Relaxed surfaces of SrRh2B2 (Fddd)

Miller indices refer to the conventional cell with roughly a = 6.1 Å, b = 9.4 Å, c = 10.7 Å. A slab's termination, or an adsorbate's site, needn't be the most stable one. Unless it was free, the lattice is the bulk crystal's, which may come from another functional.

A (111) slab (8 B, 8 Rh and 4 Sr atoms), relaxed in RPBE:
20
Lattice="5.6486 0 0 -1.6542 5.9578 0 0 0 23.5163" pbc="T T F"
Sr 4.298 1.363 7.604
B 2.817 3.902 8.265
Rh 1.422 2.457 8.415
B 1.702 0.581 9.17
Rh -1.337 4.853 9.313
Rh 1.462 5.019 9.437
B 0.042 3.313 9.687
Rh 0.224 1.384 10.637
B 2.938 5.675 10.795
Sr 3.08 2.554 11.173
Sr 0.229 4.925 12.343
B 0.371 1.804 12.721
Rh 4.738 0.137 12.88
B 3.266 4.166 13.829
Rh 1.846 2.461 14.079
Rh 4.645 2.626 14.203
B 3.261 0.941 14.346
Rh 1.886 5.022 15.102
B 0.492 3.578 15.251
Sr 0.664 0.158 15.912

A (111) slab with H added as an adsorbate (16 B, 1 H, 16 Rh and 8 Sr atoms), relaxed in RPBE with the first 20 atoms held:
41
Lattice="3.9945 5.9578 0 -7.3028 5.9578 0 0 0 23.5163" pbc="T T F"
Sr -1.35 1.363 6.354
Sr -3.004 7.321 6.354
B -2.832 3.902 7.015
B -4.486 9.859 7.015
Rh 1.422 2.457 7.165
Rh -0.232 8.415 7.165
B -5.601 6.539 7.92
B 0.048 6.539 7.92
Rh -1.337 4.853 8.063
Rh -2.991 10.811 8.063
Rh -4.186 5.019 8.187
Rh 1.462 5.019 8.187
B 0.042 3.313 8.437
B -1.612 9.271 8.437
Rh 0.224 1.384 9.387
Rh -1.43 7.342 9.387
B -2.711 5.675 9.545
B 2.938 5.675 9.545
Sr -2.569 2.554 9.923
Sr -4.223 8.512 9.923
Sr -5.409 4.939 11.097
Sr 0.223 4.931 11.067
B 0.399 1.776 11.479
B -1.28 7.776 11.473
Rh -2.552 6.1 11.633
Rh 3.072 6.089 11.647
B -2.373 4.177 12.581
B -3.996 10.144 12.589
Rh 0.214 8.439 12.825
Rh -5.425 8.457 12.811
Rh -0.984 2.644 12.94
Rh -2.636 8.597 12.951
B -4.03 6.909 13.087
B 1.624 6.914 13.089
B 0.527 3.583 13.949
Rh -3.732 5.04 13.864
Rh 1.875 5.056 13.928
B -1.143 9.57 13.994
Sr -6.612 6.15 14.664
Sr -0.935 6.169 14.675
H 1.669 5.724 15.452

A (111) slab with H added as an adsorbate (16 B, 1 H, 16 Rh and 8 Sr atoms), relaxed in RPBE with the first 20 atoms held:
41
Lattice="3.9945 5.9578 0 -7.3028 5.9578 0 0 0 23.5163" pbc="T T F"
Sr -1.35 1.363 6.354
Sr -3.004 7.321 6.354
B -2.832 3.902 7.015
B -4.486 9.859 7.015
Rh 1.422 2.457 7.165
Rh -0.232 8.415 7.165
B -5.601 6.539 7.92
B 0.048 6.539 7.92
Rh -1.337 4.853 8.063
Rh -2.991 10.811 8.063
Rh -4.186 5.019 8.187
Rh 1.462 5.019 8.187
B 0.042 3.313 8.437
B -1.612 9.271 8.437
Rh 0.224 1.384 9.387
Rh -1.43 7.342 9.387
B -2.711 5.675 9.545
B 2.938 5.675 9.545
Sr -2.569 2.554 9.923
Sr -4.223 8.512 9.923
Sr -5.412 4.941 11.082
Sr 0.228 4.918 11.081
B 0.388 1.786 11.486
B -1.273 7.774 11.464
Rh -2.552 6.1 11.633
Rh 3.067 6.096 11.649
B -4.009 10.132 12.549
B -2.354 4.182 12.584
Rh -5.434 8.424 12.823
Rh 0.214 8.446 12.818
Rh -2.638 8.601 12.934
Rh -0.99 2.639 12.973
B -4.023 6.903 13.086
B 1.616 6.932 13.131
Rh -3.741 5.032 13.856
Rh 1.912 5.037 13.852
B 0.519 3.576 14.008
B -1.146 9.553 13.994
Sr -6.602 6.11 14.642
Sr -1.014 6.218 14.612
H 0.838 4.274 15.148

A (111) slab with N added as an adsorbate (16 B, 1 N, 16 Rh and 8 Sr atoms), relaxed in RPBE with the first 20 atoms held:
41
Lattice="3.9945 5.9578 0 -7.3028 5.9578 0 0 0 23.5163" pbc="T T F"
Sr -1.35 1.363 6.354
Sr -3.004 7.321 6.354
B -2.832 3.902 7.015
B -4.486 9.859 7.015
Rh 1.422 2.457 7.165
Rh -0.232 8.415 7.165
B -5.601 6.539 7.92
B 0.048 6.539 7.92
Rh -1.337 4.853 8.063
Rh -2.991 10.811 8.063
Rh -4.186 5.019 8.187
Rh 1.462 5.019 8.187
B 0.042 3.313 8.437
B -1.612 9.271 8.437
Rh 0.224 1.384 9.387
Rh -1.43 7.342 9.387
B -2.711 5.675 9.545
B 2.938 5.675 9.545
Sr -2.569 2.554 9.923
Sr -4.223 8.512 9.923
Sr -5.418 4.909 11.133
Sr 0.219 4.92 11.089
B 0.365 1.795 11.464
B -1.283 7.771 11.488
Rh -2.553 6.076 11.603
Rh 3.085 6.075 11.62
B -2.425 4.166 12.609
B -4.062 10.102 12.596
Rh -5.481 8.407 12.821
Rh -1.019 2.609 12.926
Rh 0.156 8.433 12.868
Rh -2.697 8.547 12.925
B -4.033 6.897 13.022
B 1.589 6.91 13.063
Rh 1.849 5.031 13.83
Rh -3.757 5.099 13.856
B 0.448 3.587 13.968
B -1.375 9.464 14.257
Sr -1.023 6.109 14.661
Sr -6.733 6.159 14.825
N -5.09 4.336 15.294
